Relaxed point defects in La2InN (P63/mmc)

Each is one defect in a periodic cell, named by the atoms that it adds and removes. Nearby atoms may have rearranged, and its site needn't be the most stable one. Unless it was free, the lattice is the bulk crystal's, which may come from another functional.

One In vacancy (In13La28N14, net moment 8.6 μB), relaxed in r2SCAN:
55
Lattice="-7.4652 -6.465 0 9.3315 -3.2325 0 0 0 17.079" pbc="T T T"
N -3.818 -6.325 0.027
N 1.788 -3.377 0.027
N 5.763 -3.228 0.027
N 1.831 -9.587 0.08
N 3.654 -6.551 0.08
N 0.114 -6.49 0.08
La -1.862 -5.359 1.363
La 5.621 -5.405 1.363
La -0.026 -2.165 1.363
La 3.733 -2.155 1.423
La -0.082 -8.662 1.529
La -5.522 -5.437 1.529
La 1.871 -5.296 1.529
In -2.623 -7.017 4.27
In 7.585 -4.607 4.27
In -0.317 -4.266 4.27
In -3.535 -4.057 4.27
In 4.566 -3.918 4.27
In 1.789 -1.996 4.27
La -0.082 -8.662 7.011
La -5.522 -5.437 7.011
La 1.871 -5.296 7.011
La 3.733 -2.155 7.117
La -1.862 -5.359 7.177
La 5.621 -5.405 7.177
La -0.026 -2.165 7.177
N 1.831 -9.587 8.46
N 3.654 -6.551 8.46
N 0.114 -6.49 8.46
N -3.818 -6.325 8.512
N 1.788 -3.377 8.512
N 5.763 -3.228 8.512
N -1.866 -3.233 8.704
La -1.918 -7.54 9.866
La 1.866 -7.543 9.928
La 3.761 -4.266 9.866
La 1.89 -1.124 9.866
La -0.011 -4.368 10.046
La -3.777 -4.272 10.046
La 7.521 -4.29 10.046
In -0.476 -8.509 12.809
In -5.457 -5.855 12.809
In -2.13 -5.782 12.809
In 2.201 -5.031 12.809
In 5.389 -4.962 12.809
In 0.474 -2.186 12.809
In 3.733 -2.155 12.809
La -0.011 -4.368 15.572
La -3.777 -4.272 15.572
La 7.521 -4.29 15.572
La 1.866 -7.543 15.69
La -1.918 -7.54 15.752
La 3.761 -4.266 15.752
La 1.89 -1.124 15.752
N -1.866 -3.233 16.915
